Relaxed crystal structures

Cd2TiO4 (Fd-3m), relaxed in r2SCAN:
{"group": "Fd-3m", "origin": 2, "cell": {"a": 8.991}, "sites": [["Cd", "16c", 0, 0, 0], ["Ti", "8b", 0.375, 0.375, 0.375], ["O", "32e", 0.2567, 0.2567, 0.2567]]}

Cd2TiO4 (Pbam), relaxed in r2SCAN:
{"group": "Pbam", "cell": {"a": 5.469, "b": 9.965, "c": 3.062}, "sites": [["Ti", "2a", 0, 0, 0], ["Cd", "4h", 0.054, 0.3247, 0.5], ["O", "4h", 0.2232, 0.042, 0.5], ["O", "4g", 0.3684, 0.3169, 0]]}

Ti2WO6 (P-31m), relaxed in r2SCAN:
{"group": "P-31m", "cell": {"a": 4.975, "c": 4.392}, "sites": [["Ti", "2c", "1/3", "2/3", 0], ["W", "1b", 0, 0, 0.5], ["O", "6k", 0.3267, 0, 0.2444]]}

Ti2WO6 (P21/c), relaxed in r2SCAN:
{"group": "P2_1/c", "cell": {"a": 9.355, "b": 4.707, "c": 9.873, "beta": 118.22}, "sites": [["W", "4e", 0.072, 0.0039, 0.1449], ["Ti", "4e", 0.2627, 0.0089, 0.4943], ["Ti", "4e", 0.4139, -0.0066, 0.8296], ["O", "4e", 0.8847, 0.2304, -0.0001], ["O", "4e", 0.7346, 0.1908, 0.6757], ["O", "4e", 0.0659, 0.2131, 0.3281], ["O", "4e", 0.5638, 0.1777, 0.3349], ["O", "4e", 0.2333, 0.2036, 0.6628], ["O", "4e", 0.4027, 0.1833, -0.0001]]}
